Relaxed structures from a DFT study of Zr on In's site in InP (F-43m)

They can include metastable forms, forms that only their symmetry keeps from distorting, and reference structures, such as a clean host or a free molecule. Many lattices were held, and may come from another functional. Learned potentials proposed many of the starting structures, and made any amorphous part.

A supercell with the defect (107 In, 108 P and 1 Zr atoms, charge +1), relaxed in r2SCAN:
216
Lattice="0 0 17.7201 0 17.7203 0 -17.7203 0 0" pbc="T T T"
In -11.801 0 0
In -5.92 0 0
In -8.861 2.958 0
In -2.969 2.97 0.018
In -5.908 5.907 0.005
In 0 5.92 0
In -14.763 8.86 0
In -8.86 8.86 0
In -2.958 8.86 0
In -11.813 11.813 0.004
In 0 11.801 0
In -14.75 14.75 0.017
In -8.86 14.763 0
Zr -17.716 17.715 0.004
P -16.261 1.462 1.459
P -10.334 1.477 1.478
P -4.44 1.477 1.476
P -13.291 4.429 1.48
P -7.385 4.431 1.477
P -1.477 4.439 1.476
P -16.243 7.386 1.477
P -10.338 7.383 1.477
P -4.431 7.385 1.476
P -13.289 10.336 1.477
P -7.383 10.338 1.477
P -1.477 10.334 1.478
P -16.244 13.282 1.476
P -10.336 13.29 1.477
P -4.429 13.291 1.48
P -13.282 16.244 1.476
P -7.386 16.243 1.477
P -1.463 16.26 1.46
In -8.86 0 2.958
In -2.972 0.019 2.971
In -11.809 2.953 2.952
In -5.915 2.959 2.959
In -0.019 2.971 2.971
In -14.768 5.911 2.953
In -8.86 5.908 2.956
In -2.959 5.915 2.959
In -11.813 8.861 2.956
In -5.908 8.86 2.956
In 0 8.86 2.958
In -14.761 11.806 2.959
In -8.861 11.813 2.956
In -2.953 11.809 2.952
In -17.703 14.75 2.97
In -11.806 14.762 2.959
In -5.911 14.768 2.952
In -14.75 17.703 2.97
P -13.291 1.48 4.429
P -7.384 1.477 4.431
P -1.476 1.476 4.44
P -16.24 4.429 4.429
P -10.339 4.43 4.43
P -4.431 4.431 4.431
P -13.291 7.382 4.43
P -7.384 7.384 4.43
P -1.477 7.384 4.431
P -16.243 10.336 4.431
P -10.337 10.337 4.43
P -4.43 10.339 4.43
P -13.289 13.289 4.431
P -7.382 13.291 4.43
P -1.48 13.291 4.429
P -16.244 16.244 4.439
P -10.336 16.244 4.431
P -4.429 16.24 4.429
In -5.907 0.004 5.907
In 0 0 5.919
In -14.768 2.952 5.911
In -8.86 2.956 5.908
In -2.959 2.96 5.914
In -11.813 5.908 5.908
In -5.908 5.908 5.908
In -0.004 5.908 5.907
In -14.764 8.861 5.908
In -8.86 8.86 5.907
In -2.956 8.86 5.908
In -17.716 11.813 5.907
In -11.812 11.812 5.908
In -5.908 11.813 5.908
In -14.761 14.761 5.914
In -8.861 14.764 5.907
In -2.953 14.768 5.911
In -11.813 17.716 5.908
P -16.243 1.477 7.386
P -10.338 1.476 7.382
P -4.431 1.477 7.384
P -13.291 4.43 7.382
P -7.384 4.43 7.384
P -1.477 4.431 7.384
P -16.243 7.382 7.382
P -10.337 7.383 7.383
P -4.43 7.384 7.384
P -13.29 10.337 7.384
P -7.384 10.337 7.383
P -1.476 10.338 7.383
P -16.243 13.289 7.384
P -10.336 13.29 7.384
P -4.43 13.291 7.382
P -13.289 16.244 7.384
P -7.383 16.243 7.382
P -1.477 16.243 7.386
In -14.763 0 8.86
In -8.86 0 8.86
In -2.958 0 8.86
In -11.813 2.956 8.86
In -5.908 2.956 8.86
In 0 2.958 8.86
In -14.765 5.908 8.861
In -8.86 5.907 8.86
In -2.956 5.908 8.86
In -11.813 8.86 8.86
In -5.907 8.86 8.86
In 0 8.86 8.86
In -14.764 11.813 8.859
In -8.86 11.813 8.86
In -2.956 11.813 8.86
In -11.813 14.764 8.859
In -5.908 14.764 8.86
In 0 14.763 8.86
P -13.289 1.477 10.336
P -7.383 1.477 10.338
P -1.477 1.478 10.334
P -16.244 4.431 10.335
P -10.337 4.43 10.336
P -4.43 4.43 10.338
P -13.29 7.384 10.336
P -7.383 7.383 10.337
P -1.477 7.382 10.338
P -16.243 10.338 10.338
P -10.337 10.337 10.337
P -4.43 10.336 10.336
P -13.29 13.29 10.338
P -7.384 13.29 10.336
P -1.477 13.289 10.336
P -16.243 16.243 10.334
P -10.338 16.243 10.338
P -4.431 16.244 10.335
In -11.813 0.004 11.812
In 0 0 11.8
In -14.761 2.959 11.805
In -8.861 2.956 11.812
In -2.953 2.953 11.809
In -17.716 5.907 11.813
In -11.812 5.908 11.812
In -5.908 5.908 11.812
In -14.764 8.859 11.812
In -8.86 8.86 11.813
In -2.956 8.861 11.812
In -11.813 11.813 11.812
In -5.908 11.812 11.812
In -0.004 11.813 11.812
In -14.768 14.768 11.809
In -8.86 14.764 11.812
In -2.96 14.761 11.805
In -5.908 17.716 11.813
P -16.244 1.476 13.28
P -10.336 1.477 13.289
P -4.429 1.48 13.292
P -13.29 4.431 13.289
P -7.382 4.43 13.29
P -1.48 4.428 13.292
P -16.244 7.385 13.289
P -10.336 7.384 13.29
P -4.43 7.382 13.29
P -13.29 10.339 13.29
P -7.384 10.336 13.29
P -1.477 10.336 13.289
P -16.24 13.291 13.29
P -10.339 13.29 13.29
P -4.431 13.29 13.289
P -13.291 16.24 13.291
P -7.385 16.244 13.289
P -1.477 16.244 13.28
In -14.749 0.019 14.748
In -0.019 14.749 14.748
In -8.861 0 14.763
In -17.702 2.97 14.75
In -11.806 2.96 14.761
In -5.911 2.953 14.767
In -14.761 5.915 14.761
In -8.861 5.908 14.764
In -2.953 5.911 14.767
In -11.812 8.86 14.764
In -5.908 8.861 14.764
In 0 8.86 14.762
In -14.768 11.81 14.767
In -8.86 11.812 14.764
In -2.96 11.806 14.761
In -11.809 14.768 14.768
In -5.915 14.761 14.761
In -2.97 17.702 14.75
P -13.281 1.476 16.244
P -7.387 1.478 16.243
P -16.244 4.44 16.244
P -10.336 4.431 16.244
P -4.429 4.428 16.24
P -13.289 7.385 16.243
P -7.382 7.382 16.243
P -1.477 7.386 16.243
P -16.243 10.334 16.243
P -10.338 10.338 16.244
P -4.431 10.336 16.244
P -13.291 13.291 16.24
P -7.385 13.289 16.244
P -1.476 13.281 16.244
P -10.334 16.243 16.243
P -4.44 16.245 16.243
P -1.455 1.455 16.265
P -16.26 16.26 16.257
In -14.749 2.972 17.701
In -11.813 5.908 17.715
In -5.908 11.813 17.716
In -2.972 14.749 17.701
